Relaxed structures: P-3m1 BaMg2Sb2(0001) on P4mm PbTiO3(100)

5 cells of BaMg2Sb2(0001) on 6 of PbTiO3(100), with [1-100] along [001]; the film is strained by −0.1% and −2.1% in the plane and +0.8% along its normal. The learned potential PET-MAD placed the film on the substrate, for up to three pairs of terminations. DFT then relaxed up to 6 Å on each side of the interface, with the rest of the substrate held and the rest of the film rigid, and the same atoms of each slab alone.

The interface (15 Ba, 30 Mg, 90 O, 30 Pb, 30 Sb and 30 Ti atoms), relaxed in r2SCAN+rVV10:
225
Lattice="0 8.2659 0 -11.686 -4.1329 0 0 0 56" pbc="T T F"
O -9.741 -1.552 7.091
O -5.845 -1.552 7.091
Pb -11.676 -0.173 7.103
Pb -7.781 -0.173 7.103
Pb -3.886 -0.173 7.103
O -9.741 2.581 7.091
O -5.845 2.581 7.091
O -1.95 2.581 7.091
Pb -11.676 3.959 7.103
Pb -7.781 3.959 7.103
Pb -3.886 3.959 7.103
O -1.95 6.714 7.091
Ti -9.734 -1.919 8.939
Ti -5.839 -1.919 8.939
Ti -9.734 2.214 8.939
Ti -5.839 2.214 8.939
Ti -1.944 2.214 8.939
Ti -1.944 6.347 8.939
O -7.793 -1.554 8.971
O -9.745 0.439 8.952
O -5.849 0.439 8.952
O -1.954 0.439 8.952
O -7.793 2.579 8.971
O -3.898 2.579 8.971
O -0.002 2.578 8.971
O -9.745 4.572 8.952
O -5.849 4.572 8.952
O -1.954 4.572 8.952
O -3.898 6.712 8.971
O -0.002 6.712 8.971
O -9.742 -1.575 10.943
O -5.847 -1.575 10.943
O -9.742 2.558 10.943
O -5.847 2.558 10.943
O -1.951 2.558 10.943
O -1.951 6.691 10.943
Pb -11.678 -0.014 10.967
Pb -7.783 -0.015 10.967
Pb -3.887 -0.015 10.967
Pb -11.678 4.118 10.967
Pb -7.783 4.118 10.967
Pb -3.887 4.118 10.967
Ti -9.738 -1.902 12.877
Ti -5.843 -1.902 12.877
O -7.791 -1.59 12.877
O -9.738 0.443 12.877
O -5.843 0.443 12.877
O -1.948 0.443 12.877
Ti -9.738 2.231 12.877
Ti -5.843 2.231 12.877
Ti -1.948 2.231 12.877
O -7.791 2.542 12.877
O -3.895 2.542 12.877
O 0 2.542 12.877
O -9.738 4.576 12.877
O -5.843 4.576 12.877
O -1.948 4.576 12.877
Ti -1.948 6.364 12.877
O -3.895 6.676 12.877
O 0 6.676 12.877
O -9.738 -1.59 14.825
O -5.843 -1.59 14.825
Pb -7.791 0.016 14.825
Pb -3.895 0.016 14.825
Pb 0 0.016 14.825
O -9.738 2.542 14.825
O -5.843 2.542 14.825
O -1.948 2.542 14.825
Pb -7.791 4.149 14.825
Pb -3.895 4.149 14.825
Pb 0 4.149 14.825
O -1.948 6.676 14.825
Ti -9.738 -1.902 16.773
Ti -5.843 -1.902 16.773
O -7.791 -1.59 16.773
O -9.738 0.443 16.773
O -5.843 0.443 16.773
O -1.948 0.443 16.773
Ti -9.738 2.231 16.773
Ti -5.843 2.231 16.773
Ti -1.948 2.231 16.773
O -7.791 2.542 16.773
O -3.895 2.542 16.773
O 0 2.542 16.773
O -9.738 4.576 16.773
O -5.843 4.576 16.773
O -1.948 4.576 16.773
Ti -1.948 6.364 16.773
O -3.895 6.676 16.773
O 0 6.676 16.773
O -9.738 -1.59 18.72
O -5.843 -1.59 18.72
Pb -7.791 0.016 18.72
Pb -3.895 0.016 18.72
Pb 0 0.016 18.72
O -9.738 2.542 18.72
O -5.843 2.542 18.72
O -1.948 2.542 18.72
Pb -7.791 4.149 18.72
Pb -3.895 4.149 18.72
Pb 0 4.149 18.72
O -1.948 6.676 18.72
Ti -5.847 -1.917 20.635
Ti -1.946 6.348 20.638
O -3.894 6.705 20.64
Ti -9.734 -1.905 20.661
O -7.793 -1.582 20.663
O -9.736 0.458 20.669
O -5.853 0.473 20.651
O -1.934 0.475 20.653
Ti -9.746 2.23 20.662
Ti -5.865 2.245 20.671
Ti -1.926 2.247 20.671
O -3.893 2.533 20.694
O -11.682 2.551 20.662
O -7.789 2.555 20.66
O 0 2.558 20.658
O -9.739 4.59 20.666
O -5.829 4.574 20.67
O -1.96 4.574 20.672
O -5.825 -1.529 22.536
Pb -3.899 0.103 22.514
O -1.953 6.739 22.542
O -9.755 -1.573 22.616
Pb -7.808 0.008 22.646
Pb -0.01 0.007 22.646
O -9.719 2.564 22.618
Pb -3.901 4.085 22.627
Pb -11.665 -0.019 22.683
O -5.879 2.513 22.696
O -1.893 2.516 22.696
Pb -7.818 4.114 22.675
O -3.898 6.764 24.237
O -7.695 -1.744 24.334
Ti -5.773 -1.875 24.396
Ti -2.057 6.391 24.41
O -0.096 6.533 24.367
Ti -9.646 -1.925 24.542
Ti -9.862 2.226 24.545
O -11.572 -1.455 24.709
O -9.77 0.461 24.652
Ti -5.896 2.212 24.657
Ti -1.933 2.217 24.657
O -3.887 2.49 24.684
O -7.869 2.681 24.701
O -9.698 4.573 24.654
O -5.575 4.638 24.674
O -2.217 4.633 24.669
O -5.977 0.415 24.763
O -1.809 0.423 24.753
Mg -3.893 4.146 25.992
Mg -11.103 -0.087 26.26
Mg -8.32 4.035 26.252
Mg -6.289 0.025 26.735
Mg -1.38 0.029 26.704
Sb -3.832 6.773 27.343
Sb -8.675 -1.502 27.364
Sb -10.712 2.632 27.389
Sb -6.062 2.702 27.502
Sb -1.668 2.706 27.491
Ba -10.862 -2.882 29.627
Ba -8.522 1.246 29.633
Ba -6.192 5.406 29.575
Ba -1.499 5.402 29.583
Ba -3.846 1.238 29.684
Sb -10.859 -0.139 31.828
Sb -6.184 -0.139 31.828
Sb -1.51 -0.139 31.828
Sb -8.521 3.994 31.828
Sb -3.847 3.994 31.828
Mg -8.522 -1.53 32.718
Mg -10.859 2.603 32.718
Mg -6.185 2.603 32.718
Mg -1.51 2.603 32.718
Mg -3.847 6.736 32.718
Mg -10.859 -0.124 34.732
Mg -6.185 -0.124 34.732
Mg -1.51 -0.124 34.732
Mg -8.522 4.008 34.732
Mg -3.847 4.008 34.732
Sb -8.522 -1.516 35.621
Sb -10.859 2.617 35.621
Sb -6.184 2.617 35.621
Sb -1.51 2.617 35.621
Sb -3.847 6.75 35.621
Ba -10.859 -2.893 37.832
Ba -8.522 1.239 37.832
Ba -3.847 1.239 37.832
Ba -6.184 5.372 37.832
Ba -1.51 5.372 37.832
Sb -10.859 -0.139 40.043
Sb -6.184 -0.139 40.043
Sb -1.51 -0.139 40.043
Sb -8.521 3.994 40.043
Sb -3.847 3.994 40.043
Mg -8.522 -1.53 40.932
Mg -10.859 2.603 40.932
Mg -6.185 2.603 40.932
Mg -1.51 2.603 40.932
Mg -3.847 6.736 40.932
Mg -10.859 -0.124 42.946
Mg -6.185 -0.124 42.946
Mg -1.51 -0.124 42.946
Mg -8.522 4.008 42.946
Mg -3.847 4.008 42.946
Sb -8.522 -1.516 43.836
Sb -10.859 2.617 43.836
Sb -6.184 2.617 43.836
Sb -1.51 2.617 43.836
Sb -3.847 6.75 43.836
Ba -10.858 -2.902 46.039
Ba -8.521 1.23 46.039
Ba -3.846 1.23 46.039
Ba -6.184 5.363 46.039
Ba -1.509 5.363 46.039
Sb -10.861 -0.153 48.36
Sb -6.186 -0.153 48.36
Sb -1.512 -0.153 48.36
Sb -8.524 3.98 48.36
Sb -3.849 3.98 48.36
Mg -8.526 -1.546 48.924
Mg -10.863 2.587 48.924
Mg -6.189 2.587 48.924
Mg -1.514 2.587 48.924
Mg -3.851 6.72 48.924

The strained slab of P-3m1 BaMg2Sb2(0001) alone (15 Ba, 30 Mg and 30 Sb atoms), relaxed in r2SCAN+rVV10:
75
Lattice="0 8.2659 0 -11.686 -4.1329 0 0 0 35.84" pbc="T T F"
Mg -10.847 -0.061 6.826
Mg -6.174 -0.061 6.827
Mg -1.498 -0.061 6.826
Mg -8.509 4.071 6.826
Mg -3.835 4.074 6.828
Sb -8.509 -1.458 7.395
Sb -10.845 2.676 7.395
Sb -6.17 2.677 7.397
Sb -1.496 2.674 7.394
Sb -3.833 6.81 7.4
Ba -10.846 -2.84 9.714
Ba -8.508 1.294 9.715
Ba -3.834 1.294 9.712
Ba -6.171 5.426 9.716
Ba -1.497 5.426 9.716
Sb -10.843 -0.098 11.918
Sb -6.169 -0.097 11.918
Sb -1.494 -0.097 11.918
Sb -8.506 4.035 11.918
Sb -3.831 4.035 11.918
Mg -8.506 -1.488 12.808
Mg -10.843 2.644 12.808
Mg -6.169 2.645 12.808
Mg -1.495 2.645 12.808
Mg -3.832 6.777 12.808
Mg -10.843 -0.083 14.822
Mg -6.169 -0.083 14.822
Mg -1.494 -0.083 14.822
Mg -8.506 4.05 14.822
Mg -3.832 4.05 14.822
Sb -8.506 -1.474 15.711
Sb -10.843 2.659 15.711
Sb -6.169 2.659 15.711
Sb -1.494 2.659 15.711
Sb -3.832 6.792 15.711
Ba -10.843 -2.852 17.922
Ba -8.506 1.281 17.922
Ba -3.832 1.281 17.922
Ba -6.169 5.414 17.922
Ba -1.494 5.414 17.922
Sb -10.843 -0.098 20.132
Sb -6.169 -0.097 20.132
Sb -1.494 -0.097 20.132
Sb -8.506 4.035 20.132
Sb -3.831 4.035 20.132
Mg -8.506 -1.488 21.022
Mg -10.843 2.644 21.022
Mg -6.169 2.645 21.022
Mg -1.495 2.645 21.022
Mg -3.832 6.777 21.022
Mg -10.843 -0.083 23.036
Mg -6.169 -0.083 23.036
Mg -1.494 -0.083 23.036
Mg -8.506 4.05 23.036
Mg -3.832 4.05 23.036
Sb -8.506 -1.474 23.925
Sb -10.843 2.659 23.925
Sb -6.169 2.659 23.925
Sb -1.494 2.659 23.925
Sb -3.832 6.792 23.925
Ba -10.842 -2.861 26.129
Ba -8.505 1.272 26.129
Ba -3.831 1.272 26.129
Ba -6.168 5.405 26.129
Ba -1.493 5.405 26.129
Sb -10.845 -0.112 28.45
Sb -6.171 -0.112 28.45
Sb -1.496 -0.112 28.45
Sb -8.508 4.021 28.45
Sb -3.833 4.021 28.45
Mg -8.51 -1.504 29.014
Mg -10.847 2.628 29.014
Mg -6.173 2.628 29.014
Mg -1.498 2.628 29.014
Mg -3.836 6.761 29.014

The interface (15 Ba, 30 Mg, 90 O, 30 Pb, 30 Sb and 30 Ti atoms), relaxed in r2SCAN+rVV10:
225
Lattice="0 8.2659 0 -11.686 -4.1329 0 0 0 56" pbc="T T F"
O -11.683 -1.623 6.915
O -7.788 -1.623 6.915
O -11.683 2.51 6.915
O -7.788 2.51 6.915
O -3.892 2.51 6.915
O -3.892 6.643 6.915
O -9.738 0.468 7.026
O -5.842 0.468 7.026
O -1.947 0.468 7.026
O -9.738 4.601 7.026
O -5.842 4.601 7.026
O -1.947 4.601 7.026
Ti -9.741 -1.897 7.104
Ti -5.845 -1.897 7.104
Ti -9.741 2.236 7.104
Ti -5.845 2.236 7.104
Ti -1.95 2.236 7.104
Ti -1.95 6.369 7.104
Pb -7.791 0.076 8.769
Pb -3.896 0.076 8.769
Pb 0 0.076 8.769
Pb -7.791 4.209 8.769
Pb -3.896 4.209 8.769
Pb 0 4.209 8.769
O -9.738 -1.621 8.914
O -5.843 -1.621 8.914
O -9.738 2.512 8.914
O -5.843 2.512 8.914
O -1.948 2.512 8.914
O -1.948 6.645 8.914
Ti -9.745 -1.906 10.899
Ti -5.849 -1.906 10.899
O -7.79 -1.584 10.876
O -9.74 0.461 10.879
O -5.844 0.461 10.879
O -1.949 0.462 10.879
Ti -9.745 2.227 10.899
Ti -5.849 2.227 10.899
Ti -1.954 2.227 10.899
O -7.79 2.549 10.876
O -3.894 2.549 10.876
O 0.001 2.549 10.876
O -9.74 4.594 10.879
O -5.844 4.594 10.879
O -1.949 4.594 10.879
Ti -1.954 6.36 10.899
O -3.894 6.682 10.876
O 0.001 6.682 10.876
O -9.738 -1.59 12.813
O -5.843 -1.59 12.813
Pb -7.791 0.016 12.813
Pb -3.895 0.016 12.813
Pb 0 0.016 12.813
O -9.738 2.542 12.813
O -5.843 2.542 12.813
O -1.948 2.542 12.813
Pb -7.791 4.149 12.813
Pb -3.895 4.149 12.813
Pb 0 4.149 12.813
O -1.948 6.676 12.813
Ti -9.738 -1.902 14.76
Ti -5.843 -1.902 14.76
O -7.791 -1.59 14.76
O -9.738 0.443 14.76
O -5.843 0.443 14.76
O -1.948 0.443 14.76
Ti -9.738 2.231 14.76
Ti -5.843 2.231 14.76
Ti -1.948 2.231 14.76
O -7.791 2.542 14.76
O -3.895 2.542 14.76
O 0 2.542 14.76
O -9.738 4.576 14.76
O -5.843 4.576 14.76
O -1.948 4.576 14.76
Ti -1.948 6.364 14.76
O -3.895 6.676 14.76
O 0 6.676 14.76
O -9.738 -1.59 16.708
O -5.843 -1.59 16.708
Pb -7.791 0.016 16.708
Pb -3.895 0.016 16.708
Pb 0 0.016 16.708
O -9.738 2.542 16.708
O -5.843 2.542 16.708
O -1.948 2.542 16.708
Pb -7.791 4.149 16.708
Pb -3.895 4.149 16.708
Pb 0 4.149 16.708
O -1.948 6.676 16.708
Ti -9.738 -1.902 18.656
Ti -5.843 -1.902 18.656
O -7.791 -1.59 18.656
O -9.738 0.443 18.656
O -5.843 0.443 18.656
O -1.948 0.443 18.656
Ti -9.738 2.231 18.656
Ti -5.843 2.231 18.656
Ti -1.948 2.231 18.656
O -7.791 2.542 18.656
O -3.895 2.542 18.656
O 0 2.542 18.656
O -9.738 4.576 18.656
O -5.843 4.576 18.656
O -1.948 4.576 18.656
Ti -1.948 6.364 18.656
O -3.895 6.676 18.656
O 0 6.676 18.656
O -9.733 -1.608 20.618
O -5.858 -1.57 20.592
Pb -7.79 0.01 20.559
Pb -3.863 0.009 20.573
Pb -0.007 -0.002 20.613
O -5.834 2.542 20.592
O -1.946 2.502 20.617
O -9.75 2.595 20.569
Pb -7.795 4.149 20.551
Pb -3.871 4.125 20.564
Pb -0.008 4.135 20.573
O -1.955 6.705 20.587
O -9.708 0.437 22.512
Ti -9.778 2.246 22.549
Ti -5.859 2.233 22.543
O -7.791 2.569 22.459
O -1.985 4.547 22.459
O -5.822 4.601 22.538
O -0.017 6.583 22.501
O -3.891 6.714 22.49
Ti -9.729 -1.886 22.572
Ti -5.804 -1.861 22.557
O -11.677 -1.586 22.567
O -7.777 -1.592 22.586
O -5.882 0.445 22.562
Ti -1.901 2.222 22.614
O -3.92 2.497 22.563
O -9.712 4.605 22.593
Ti -1.891 6.331 22.574
O -1.972 0.435 22.66
Pb -3.951 4.208 24.225
Pb -11.554 0.078 24.348
Pb -7.723 0.157 24.291
Pb -7.872 4.215 24.265
Pb -3.658 0.036 24.37
O -9.651 2.502 24.398
O -5.739 -1.582 24.499
O -6.012 2.551 24.507
O -2.002 2.64 24.518
O -2.142 6.399 24.495
O -9.704 -1.468 24.567
Pb -11.19 3.916 25.443
Mg -5.488 -1.762 26.412
Mg -2.008 5.886 26.364
Mg -6.351 2.501 26.45
Mg -2.084 2.499 26.481
Mg -9.443 -1.438 26.552
Sb -9.044 4.163 27.503
Sb -7.113 0.042 27.648
Sb -2.385 -0.007 27.65
Sb -0.035 4.15 27.581
Sb -4.372 4.178 27.562
Ba -11.608 -2.756 29.742
Ba -9.367 1.469 29.742
Ba -4.645 1.411 29.813
Ba -6.936 5.562 29.834
Ba -2.266 5.572 29.94
Sb -9.299 -1.314 32.027
Sb -4.625 -1.314 32.027
Sb -11.636 2.819 32.027
Sb -6.962 2.819 32.027
Sb -2.288 2.819 32.027
Mg -11.637 0.077 32.917
Mg -6.963 0.077 32.917
Mg -2.288 0.077 32.917
Mg -9.3 4.21 32.917
Mg -4.625 4.21 32.917
Mg -9.3 -1.329 34.931
Mg -4.625 -1.329 34.931
Mg -11.637 2.804 34.931
Mg -6.963 2.804 34.931
Mg -2.288 2.804 34.931
Sb -11.637 0.063 35.82
Sb -6.962 0.063 35.82
Sb -2.288 0.063 35.82
Sb -9.3 4.196 35.82
Sb -4.625 4.196 35.82
Ba -11.637 -2.692 38.031
Ba -9.3 1.44 38.031
Ba -4.625 1.441 38.031
Ba -6.962 5.574 38.031
Ba -2.288 5.574 38.031
Sb -9.299 -1.314 40.241
Sb -4.625 -1.314 40.241
Sb -11.636 2.819 40.241
Sb -6.962 2.819 40.241
Sb -2.288 2.819 40.241
Mg -11.637 0.077 41.131
Mg -6.963 0.077 41.131
Mg -2.288 0.077 41.131
Mg -9.3 4.21 41.131
Mg -4.625 4.21 41.131
Mg -9.3 -1.329 43.145
Mg -4.625 -1.329 43.145
Mg -11.637 2.804 43.145
Mg -6.963 2.804 43.145
Mg -2.288 2.804 43.145
Sb -11.637 0.063 44.034
Sb -6.962 0.063 44.034
Sb -2.288 0.063 44.034
Sb -9.3 4.196 44.034
Sb -4.625 4.196 44.034
Ba -11.636 -2.683 46.238
Ba -9.299 1.45 46.238
Ba -4.624 1.45 46.238
Ba -6.961 5.582 46.238
Ba -2.287 5.582 46.238
Sb -9.301 -1.3 48.559
Sb -4.627 -1.3 48.559
Sb -11.639 2.833 48.559
Sb -6.964 2.833 48.559
Sb -2.29 2.833 48.559
Mg -11.641 0.093 49.123
Mg -6.966 0.093 49.123
Mg -2.292 0.093 49.123
Mg -9.304 4.226 49.123
Mg -4.629 4.226 49.123
